Relaxed structures: P4/nmm WO3(001) on Fm-3m K2O(111)

3 cells of WO3(001) on 5 of K2O(111), with [110] along [1-21]; the film is strained by +3.4% and −0.5% in the plane and −1.7% along its normal. The learned potential PET-MAD placed the film on the substrate, for up to three pairs of terminations. DFT then relaxed up to 6 Å on each side of the interface, with the rest of the substrate held and the rest of the film rigid, and the same atoms of each slab alone.

The interface (50 K, 133 O and 36 W atoms), relaxed in r2SCAN+rVV10:
219
Lattice="0 7.7545 0 -11.1926 -3.8772 0 0 0 56" pbc="T T F"
K -8.953 -2.593 7.267
K -11.191 1.284 7.267
K -6.714 1.284 7.267
K -2.237 1.284 7.267
K -4.475 5.161 7.267
O -6.715 -1.298 8.313
O -8.954 2.579 8.313
O -4.477 2.579 8.313
O 0 2.579 8.313
O -2.238 6.456 8.313
K -8.951 -0.004 9.22
K -4.474 -0.004 9.22
K -11.19 3.873 9.22
K -6.713 3.873 9.22
K -2.235 3.873 9.22
K -6.718 -1.296 11.045
K -8.957 2.581 11.045
K -4.479 2.581 11.045
K -0.002 2.581 11.045
K -2.241 6.459 11.045
O -8.951 -0.002 11.959
O -4.474 -0.002 11.959
O -11.19 3.875 11.959
O -6.713 3.875 11.959
O -2.236 3.875 11.959
K -8.954 -2.585 12.855
K -6.716 1.292 12.855
K -2.239 1.292 12.855
K -4.477 5.17 12.855
K 0 5.17 12.855
K -8.954 0 14.683
K -4.477 0 14.683
K 0 0 14.683
K -6.716 3.877 14.683
K -2.239 3.877 14.683
O -8.954 -2.585 15.597
O -6.716 1.292 15.597
O -2.239 1.292 15.597
O -4.477 5.17 15.597
O 0 5.17 15.597
K -6.716 -1.292 16.511
K -8.954 2.585 16.511
K -4.477 2.585 16.511
K 0 2.585 16.511
K -2.239 6.462 16.511
K -8.954 -2.585 18.338
K -6.716 1.292 18.338
K -2.239 1.292 18.338
K -4.477 5.17 18.338
K 0 5.17 18.338
O -4.45 2.584 19.137
O -6.757 -1.302 19.168
O -8.964 2.583 19.192
O -2.218 6.47 19.221
O -11.185 -1.28 19.264
K -4.521 -0.061 20.049
K -6.718 3.82 20.104
K -2.206 3.935 20.189
K -8.975 0.091 20.274
K -11.132 3.859 20.337
K -4.343 2.457 21.904
K -6.837 -1.413 22.036
K -0.036 2.644 22.231
K -2.351 6.558 22.208
O -4.68 -0.061 22.537
K -8.75 2.675 22.556
O -6.42 3.766 22.608
O -2.293 3.929 22.803
O -8.921 -0.005 22.94
O -0.04 0.063 23.047
K -4.555 4.944 23.984
K -0.019 5.317 24.083
K -6.382 1.096 24.191
K -2.1 1.352 24.419
K -9.334 -2.356 24.529
O -3.788 -0.638 25.21
O -0.218 3.039 25.237
O -7.877 3.133 25.177
W -3.971 -0.783 26.92
O -5.894 -0.691 26.903
W -7.704 3.226 26.891
O -5.771 3.176 26.883
O -7.698 -2.587 27.04
O -2.17 3.208 27.024
W -0.241 3.275 26.958
O -0.226 5.167 27.019
O -9.509 -0.691 27.052
O -7.679 1.211 27.116
O -3.967 1.284 27.128
O -9.615 3.201 27.103
O -4 5.077 27.05
O -2.054 7.034 27.122
O -0.251 1.205 27.171
W -7.69 -0.65 27.462
W -3.985 3.116 27.463
W -0.239 7.138 27.503
O -3.987 -0.71 29.077
O -7.68 3.172 29.075
O -0.244 3.179 29.078
O -7.65 -0.704 29.189
O -4.022 3.19 29.19
O -0.231 7.04 29.228
W -4.011 -0.869 30.863
W -7.74 3.009 30.855
W -0.279 3.009 30.872
O -7.7 -2.635 31.113
O -9.572 -0.652 31.085
O -2.11 -0.652 31.085
O -5.842 -0.639 31.072
O -7.717 1.248 31.052
O -3.969 1.242 31.113
O -0.255 1.248 31.052
O -9.573 3.238 31.072
O -5.841 3.225 31.085
O -2.111 3.238 31.072
O -3.986 5.126 31.052
O -0.238 5.119 31.113
W -7.744 -0.88 31.29
W -4.013 2.998 31.29
W -0.282 6.875 31.29
O -3.963 -0.681 32.958
O -7.694 3.196 32.958
O -0.232 3.196 32.958
O -7.711 -0.725 33.06
O -3.981 3.152 33.06
O -0.25 7.029 33.06
W -4.014 -0.883 34.728
W -7.745 2.994 34.728
W -0.283 2.994 34.728
O -9.572 -0.652 34.939
O -2.11 -0.652 34.939
O -5.842 -0.639 34.926
O -7.717 1.248 34.906
O -0.255 1.248 34.906
O -9.573 3.238 34.926
O -5.841 3.225 34.939
O -2.111 3.238 34.926
O -3.986 5.126 34.906
O -7.7 -2.635 34.967
O -3.969 1.242 34.967
O -0.238 5.119 34.967
W -7.744 -0.88 35.144
W -4.013 2.998 35.144
W -0.282 6.875 35.144
O -3.963 -0.681 36.812
O -7.694 3.196 36.812
O -0.232 3.196 36.812
O -7.711 -0.725 36.914
O -3.981 3.152 36.914
O -0.25 7.029 36.914
W -4.014 -0.883 38.583
W -7.745 2.994 38.583
W -0.283 2.994 38.583
O -7.7 -2.635 38.821
O -9.572 -0.652 38.793
O -2.11 -0.652 38.793
O -5.842 -0.639 38.781
O -7.717 1.248 38.76
O -3.969 1.242 38.821
O -0.255 1.248 38.76
O -9.573 3.238 38.781
O -5.841 3.225 38.793
O -2.111 3.238 38.781
O -3.986 5.126 38.76
O -0.238 5.119 38.821
W -7.744 -0.88 38.998
W -4.013 2.998 38.998
W -0.282 6.875 38.998
O -3.963 -0.681 40.666
O -7.694 3.196 40.666
O -0.232 3.196 40.666
O -7.711 -0.725 40.768
O -3.981 3.152 40.768
O -0.25 7.029 40.768
W -4.014 -0.883 42.437
W -7.745 2.994 42.437
W -0.283 2.994 42.437
O -9.572 -0.652 42.647
O -2.11 -0.652 42.647
O -5.842 -0.639 42.635
O -7.717 1.248 42.614
O -0.255 1.248 42.614
O -9.573 3.238 42.635
O -5.841 3.225 42.647
O -2.111 3.238 42.635
O -3.986 5.126 42.614
O -7.7 -2.635 42.675
O -3.969 1.242 42.675
O -0.238 5.119 42.675
W -7.744 -0.88 42.852
W -4.013 2.998 42.852
W -0.282 6.875 42.852
O -3.961 -0.7 44.54
O -7.691 3.177 44.54
O -0.23 3.177 44.54
O -7.698 -0.701 44.618
O -3.967 3.177 44.618
O -0.237 7.054 44.618
W -3.961 -0.798 46.267
W -7.692 3.08 46.267
W -0.23 3.08 46.267
O -7.687 1.324 46.599
O -0.225 1.324 46.599
O -3.956 5.201 46.599
O -7.695 -2.632 46.682
O -9.607 -0.613 46.686
O -5.775 -0.624 46.677
O -2.145 -0.613 46.686
O -3.964 1.245 46.682
O -9.506 3.253 46.677
O -5.876 3.264 46.686
O -2.044 3.254 46.677
O -0.233 5.122 46.682
W -7.693 -0.825 46.891
W -3.962 3.052 46.891
W -0.232 6.93 46.891
O -7.688 -0.676 48.573
O -3.957 3.201 48.573
O -0.226 7.078 48.573

The strained slab of P4/nmm WO3(001) alone (108 O and 36 W atoms), relaxed in r2SCAN+rVV10:
144
Lattice="0 7.7545 0 -11.1926 -3.8772 0 0 0 38.4" pbc="T T F"
O -3.94 -0.753 7.519
O -7.686 3.124 7.519
O -0.217 3.221 7.534
W -3.947 -0.912 9.2
W -7.68 2.965 9.2
W -0.217 3.386 9.214
O -9.493 -0.681 9.426
O -5.859 -0.702 9.416
O -7.667 1.156 9.404
O -9.595 3.152 9.424
O -5.765 3.173 9.414
O -2.132 3.2 9.428
O -3.958 5.033 9.404
O -0.216 5.193 9.419
O -2.029 7.027 9.421
O -7.688 -2.642 9.507
O -3.935 1.235 9.507
O -0.216 1.235 9.52
W -7.678 -0.88 9.824
W -3.948 2.997 9.824
W -0.217 7.227 9.832
O -3.946 -0.754 11.45
O -7.678 3.124 11.45
O -0.215 3.166 11.456
O -7.677 -0.771 11.555
O -3.955 3.107 11.554
O -0.22 7.09 11.562
W -3.99 -0.899 13.209
W -7.721 2.979 13.209
W -0.26 2.98 13.213
O -5.822 -0.668 13.444
O -7.697 1.22 13.423
O -0.235 1.22 13.423
O -9.553 3.21 13.444
O -2.091 3.21 13.444
O -3.966 5.097 13.423
O -9.552 -0.681 13.456
O -2.09 -0.681 13.456
O -3.949 1.214 13.484
O -5.821 3.197 13.456
O -7.68 5.091 13.484
O -0.218 5.091 13.484
W -7.724 -0.908 13.661
W -3.994 2.969 13.661
W -0.263 6.846 13.661
O -3.943 -0.71 15.329
O -7.674 3.167 15.329
O -0.212 3.167 15.329
O -7.691 -0.754 15.431
O -3.961 3.124 15.431
O -0.23 7.001 15.431
W -3.994 -0.911 17.099
W -7.725 2.966 17.099
W -0.263 2.966 17.099
O -9.552 -0.681 17.31
O -5.822 -0.668 17.298
O -2.09 -0.681 17.31
O -7.697 1.22 17.277
O -3.949 1.214 17.338
O -0.235 1.22 17.277
O -9.553 3.21 17.298
O -5.821 3.197 17.31
O -2.091 3.21 17.298
O -7.68 5.091 17.338
O -3.966 5.097 17.277
O -0.218 5.091 17.338
W -7.724 -0.908 17.515
W -3.994 2.969 17.515
W -0.263 6.846 17.515
O -3.943 -0.71 19.183
O -7.674 3.167 19.183
O -0.212 3.167 19.183
O -7.691 -0.754 19.285
O -3.961 3.124 19.285
O -0.23 7.001 19.285
W -3.994 -0.911 20.954
W -7.725 2.966 20.954
W -0.263 2.966 20.954
O -7.697 1.22 21.131
O -0.235 1.22 21.131
O -3.966 5.097 21.131
O -9.552 -0.681 21.164
O -5.822 -0.668 21.152
O -2.09 -0.681 21.164
O -3.949 1.214 21.192
O -9.553 3.21 21.152
O -5.821 3.197 21.164
O -2.091 3.21 21.152
O -7.68 5.091 21.192
O -0.218 5.091 21.192
W -7.724 -0.908 21.369
W -3.994 2.969 21.369
W -0.263 6.846 21.369
O -3.943 -0.71 23.037
O -7.674 3.167 23.037
O -0.212 3.167 23.037
O -7.691 -0.754 23.139
O -3.961 3.124 23.139
O -0.23 7.001 23.139
W -3.994 -0.911 24.808
W -7.725 2.966 24.808
W -0.263 2.966 24.808
O -9.552 -0.681 25.018
O -5.822 -0.668 25.006
O -2.09 -0.681 25.018
O -7.697 1.22 24.985
O -3.949 1.214 25.046
O -0.235 1.22 24.985
O -9.553 3.21 25.006
O -5.821 3.197 25.018
O -2.091 3.21 25.006
O -7.68 5.091 25.046
O -3.966 5.097 24.985
O -0.218 5.091 25.046
W -7.724 -0.908 25.223
W -3.994 2.969 25.223
W -0.263 6.846 25.223
O -3.941 -0.729 26.911
O -7.672 3.149 26.911
O -0.21 3.149 26.911
O -7.678 -0.729 26.989
O -3.948 3.148 26.989
O -0.217 7.025 26.989
W -3.941 -0.826 28.638
W -7.672 3.051 28.638
W -0.21 3.051 28.638
O -5.755 -0.652 29.048
O -7.667 1.296 28.97
O -0.205 1.296 28.97
O -9.486 3.225 29.048
O -2.024 3.225 29.048
O -3.936 5.173 28.97
O -9.587 -0.642 29.057
O -2.125 -0.642 29.057
O -3.944 1.217 29.053
O -5.856 3.236 29.057
O -7.675 5.094 29.053
O -0.213 5.094 29.053
W -7.674 -0.853 29.262
W -3.943 3.024 29.262
W -0.212 6.901 29.262
O -7.668 -0.705 30.945
O -3.937 3.172 30.945
O -0.206 7.05 30.945
